Relaxed structures: Fm-3m Ca(111) on I4/mmm Y2BiO2(101)

4 cells of Ca(111) on 2 of Y2BiO2(101), with [10-1] along [010]; the film is strained by +2.5% and −1.8% in the plane and −0.1% along its normal. The learned potential PET-MAD placed the film on the substrate, for up to three pairs of terminations. DFT then relaxed up to 6 Å on each side of the interface, with the rest of the substrate held and the rest of the film rigid, and the same atoms of each slab alone.

The interface (8 Bi, 16 Ca, 16 O and 16 Y atoms), relaxed in r2SCAN+rVV10:
56
Lattice="3.8552 0 0 0 13.9448 0 0 0 38.4" pbc="T T F"
O 3.852 0.624 6.547
O 1.924 7.597 6.547
Y 1.923 1.561 6.999
Y 3.851 8.534 6.999
Y 1.925 6.002 8.189
Y 3.852 12.975 8.189
O 1.924 0.056 8.462
O 3.852 7.028 8.462
Bi 3.842 3.346 9.088
Bi 1.914 10.319 9.088
O 1.926 6.5 10.307
O 3.853 13.472 10.307
Y 1.925 0.586 10.703
Y 3.852 7.558 10.703
Y 1.928 4.825 11.842
Y 0 11.798 11.842
O 0 5.884 12.146
O 1.928 12.857 12.146
Bi 0 2.132 13.072
Bi 1.928 9.104 13.072
O 1.928 5.351 13.999
O 0 12.324 13.999
Y 0 6.41 14.303
Y 1.928 13.383 14.303
Y 1.927 3.732 15.503
Y 0.001 10.705 15.503
O 3.854 4.798 15.854
O 1.929 11.77 15.854
Bi 0 1.024 16.709
Bi 1.928 7.996 16.708
O 1.925 4.201 17.694
O 0.003 11.174 17.694
Y 3.853 5.266 18.028
Y 1.93 12.239 18.029
Y 1.923 2.527 19.058
Y 0.006 9.499 19.059
O 3.85 3.595 19.631
O 1.933 10.567 19.631
Bi 1.933 6.929 20.289
Bi 3.851 13.901 20.289
Ca 3.835 4.539 21.625
Ca 1.949 11.511 21.625
Ca 1.905 1.089 22.541
Ca 0.025 8.061 22.541
Ca 1.353 6.072 25.398
Ca 0.577 13.044 25.398
Ca 3.185 2.715 25.491
Ca 2.6 9.688 25.491
Ca 2.892 0.496 28.615
Ca 0.964 3.983 28.615
Ca 2.892 7.469 28.615
Ca 0.964 10.955 28.615
Ca 0.963 1.763 31.72
Ca 2.891 5.25 31.72
Ca 0.963 8.736 31.72
Ca 2.891 12.222 31.72

The slab of I4/mmm Y2BiO2(101) alone (8 Bi, 16 O and 16 Y atoms), relaxed in r2SCAN+rVV10:
40
Lattice="3.8552 0 0 0 13.9448 0 0 0 26.88" pbc="T T F"
O 3.852 0.624 6.807
O 1.924 7.597 6.807
Y 1.923 1.561 7.258
Y 3.851 8.534 7.258
Y 1.925 6.002 8.449
Y 3.852 12.975 8.449
O 1.924 0.056 8.722
O 3.852 7.028 8.722
Bi 3.842 3.346 9.347
Bi 1.914 10.319 9.347
O 1.926 6.5 10.567
O 3.853 13.472 10.567
Y 1.925 0.586 10.963
Y 3.852 7.558 10.963
Y 1.928 4.825 12.101
Y 0 11.798 12.101
O 0 5.884 12.406
O 1.928 12.857 12.406
Bi 0 2.132 13.332
Bi 1.928 9.104 13.332
O 1.928 5.351 14.258
O 0 12.324 14.258
Y 0 6.41 14.563
Y 1.928 13.383 14.563
Y 1.928 3.759 15.838
Y 0 10.732 15.838
O 0 4.823 16.097
O 1.928 11.795 16.097
Bi 0.001 1.126 17.112
Bi 1.928 8.098 17.112
O 1.928 4.292 17.97
O 0 11.264 17.97
Y 0 5.383 18.275
Y 1.928 12.356 18.275
Y 1.928 3.029 19.713
Y 0 10.002 19.713
O 0 3.975 19.961
O 1.928 10.947 19.961
Bi 0 0.375 20.055
Bi 1.927 7.347 20.055

The strained slab of Fm-3m Ca(111) alone (16 Ca atoms), relaxed in r2SCAN+rVV10:
16
Lattice="3.8552 0 0 0 13.9448 0 0 0 23.04" pbc="T T F"
Ca 0.943 1.578 6.819
Ca 2.871 5.064 6.819
Ca 0.943 8.55 6.819
Ca 2.871 12.037 6.819
Ca 2.88 2.841 9.929
Ca 0.953 6.327 9.929
Ca 2.88 9.813 9.929
Ca 0.953 13.3 9.929
Ca 2.878 0.595 13.116
Ca 0.951 4.082 13.116
Ca 2.878 7.568 13.116
Ca 0.951 11.054 13.116
Ca 0.95 1.863 16.221
Ca 2.877 5.349 16.221
Ca 0.95 8.835 16.221
Ca 2.877 12.321 16.221

The interface (8 Bi, 16 Ca, 16 O and 16 Y atoms), relaxed in r2SCAN+rVV10:
56
Lattice="3.8552 0 0 0 13.9448 0 0 0 38.4" pbc="T T F"
O 3.855 6.401 6.821
O 1.927 13.373 6.821
Y 1.929 5.435 6.878
Y 0.001 12.407 6.878
Bi 3.852 2.951 8.142
Bi 1.924 9.923 8.142
O 1.927 6.26 8.8
O 3.854 13.233 8.8
Y 1.925 0.347 8.962
Y 3.853 7.319 8.962
Y 1.927 4.755 10.453
Y 3.854 11.728 10.453
O 3.854 5.885 10.671
O 1.927 12.857 10.671
Bi 0 2.132 11.623
Bi 1.928 9.104 11.623
O 1.928 5.351 12.549
O 0 12.324 12.549
Y 0 6.41 12.853
Y 1.928 13.383 12.853
Y 1.928 3.76 14.097
Y 0 10.732 14.097
O 0 4.819 14.401
O 1.928 11.791 14.401
Bi 0 1.097 15.252
Bi 1.928 8.069 15.252
O 1.926 4.312 16.274
O 0.002 11.285 16.274
Y 3.854 5.398 16.507
Y 1.929 12.37 16.507
Y 1.925 2.638 17.769
Y 0.004 9.611 17.769
O 3.852 3.705 18.028
O 1.931 10.678 18.028
Bi 0.007 0.046 19.347
Bi 1.922 7.018 19.348
Y 3.85 4.484 19.992
Y 1.934 11.457 19.993
O 1.923 3.383 20.06
O 0.005 10.356 20.059
Ca 1.944 1.729 21.509
Ca 3.841 8.703 21.509
Ca 1.896 5.702 22.739
Ca 0.035 12.673 22.743
Ca 0.189 3.324 25.013
Ca 1.746 10.291 25.014
Ca 2.203 0.098 25.532
Ca 3.583 7.062 25.531
Ca 0.938 1.574 28.512
Ca 2.866 5.061 28.512
Ca 0.938 8.547 28.512
Ca 2.866 12.033 28.512
Ca 2.865 2.841 31.618
Ca 0.937 6.328 31.618
Ca 2.865 9.814 31.618
Ca 0.937 13.3 31.618

The slab of I4/mmm Y2BiO2(101) alone (8 Bi, 16 O and 16 Y atoms), relaxed in r2SCAN+rVV10:
40
Lattice="3.8552 0 0 0 13.9448 0 0 0 26.88" pbc="T T F"
O 3.855 6.401 6.796
O 1.927 13.373 6.796
Y 1.929 5.435 6.853
Y 0.001 12.407 6.853
Bi 3.852 2.951 8.117
Bi 1.924 9.923 8.117
O 1.927 6.26 8.775
O 3.854 13.233 8.775
Y 1.925 0.347 8.937
Y 3.853 7.319 8.937
Y 1.927 4.755 10.428
Y 3.854 11.728 10.428
O 3.854 5.885 10.646
O 1.927 12.857 10.646
Bi 0 2.132 11.597
Bi 1.928 9.104 11.597
O 1.928 5.351 12.524
O 0 12.324 12.524
Y 0 6.41 12.828
Y 1.928 13.383 12.828
Y 1.928 3.76 14.071
Y 0 10.732 14.071
O 0 4.819 14.376
O 1.928 11.791 14.376
Bi 0 1.174 15.071
Bi 1.927 8.146 15.073
O 1.928 4.315 16.248
O 0 11.288 16.247
Y 0 5.454 16.449
Y 1.927 12.427 16.449
Y 1.928 2.911 17.985
Y 0 9.884 17.983
O 0 3.964 18.119
O 1.928 10.937 18.118
Bi 0 0.281 18.728
Bi 1.928 7.254 18.727
Y 0 4.816 20.034
Y 1.928 11.786 20.034
O 1.928 3.847 20.102
O 0 10.818 20.101

The interface (8 Bi, 16 Ca, 16 O and 16 Y atoms), relaxed in r2SCAN+rVV10:
56
Lattice="3.8552 0 0 0 13.9448 0 0 0 38.4" pbc="T T F"
Bi 3.847 3.973 6.841
Bi 1.919 10.945 6.841
O 3.851 0.376 6.988
O 1.923 7.349 6.988
Y 1.92 1.336 7.259
Y 3.848 8.308 7.259
Y 1.924 5.921 8.648
Y 3.851 12.894 8.648
O 1.925 0.024 8.97
O 3.852 6.997 8.97
Bi 0.005 3.166 9.852
Bi 1.932 10.138 9.852
O 1.926 6.437 10.83
O 3.853 13.41 10.83
Y 1.923 0.524 11.146
Y 3.851 7.497 11.146
Y 1.928 4.825 12.365
Y 0 11.798 12.365
O 0 5.884 12.669
O 1.928 12.857 12.669
Bi 0 2.132 13.595
Bi 1.928 9.104 13.595
O 1.928 5.351 14.521
O 0 12.324 14.521
Y 0 6.41 14.826
Y 1.928 13.383 14.826
Y 1.93 3.7 15.986
Y 3.853 10.673 15.986
O 0.002 4.747 16.367
O 1.925 11.72 16.367
Bi 0 0.88 17.436
Bi 1.927 7.852 17.434
O 1.932 4.225 18.213
O 3.85 11.197 18.213
Y 0.005 5.249 18.494
Y 1.922 12.221 18.494
Y 1.935 2.476 19.451
Y 3.846 9.447 19.45
O 0.008 3.462 20.104
O 1.919 10.433 20.104
Ca 3.795 0.283 22.079
Ca 1.988 7.257 22.081
Ca 0.068 3.934 22.221
Ca 1.857 10.905 22.221
Ca 1.369 1.947 25.206
Ca 0.554 8.92 25.206
Ca 2.745 5.483 25.366
Ca 3.031 12.456 25.365
Ca 2.888 3.281 28.448
Ca 0.96 6.767 28.448
Ca 2.888 10.253 28.448
Ca 0.96 13.739 28.448
Ca 2.887 1.062 31.554
Ca 0.959 4.548 31.554
Ca 2.887 8.034 31.554
Ca 0.959 11.52 31.554

The slab of I4/mmm Y2BiO2(101) alone (8 Bi, 16 O and 16 Y atoms), relaxed in r2SCAN+rVV10:
40
Lattice="3.8552 0 0 0 13.9448 0 0 0 26.88" pbc="T T F"
Bi 3.847 3.973 6.79
Bi 1.919 10.945 6.79
O 3.851 0.376 6.937
O 1.923 7.349 6.937
Y 1.92 1.336 7.208
Y 3.848 8.308 7.208
Y 1.924 5.921 8.597
Y 3.851 12.894 8.597
O 1.925 0.024 8.919
O 3.852 6.997 8.919
Bi 0.005 3.166 9.801
Bi 1.932 10.138 9.801
O 1.926 6.437 10.779
O 3.853 13.41 10.779
Y 1.923 0.524 11.094
Y 3.851 7.497 11.094
Y 1.928 4.825 12.313
Y 0 11.798 12.313
O 0 5.884 12.618
O 1.928 12.857 12.618
Bi 0 2.132 13.544
Bi 1.928 9.104 13.544
O 1.928 5.351 14.47
O 0 12.324 14.47
Y 0 6.41 14.775
Y 1.928 13.383 14.775
Y 1.928 3.679 15.918
Y 0 10.651 15.918
O 0 4.735 16.293
O 1.928 11.707 16.293
Bi 0 0.896 17.599
Bi 1.928 7.869 17.599
O 1.928 4.228 18.124
O 0.001 11.2 18.124
Y 0.001 5.259 18.404
Y 1.928 12.231 18.404
Y 1.928 2.708 19.57
Y 0.001 9.68 19.57
O 0.001 3.652 20.043
O 1.928 10.624 20.042
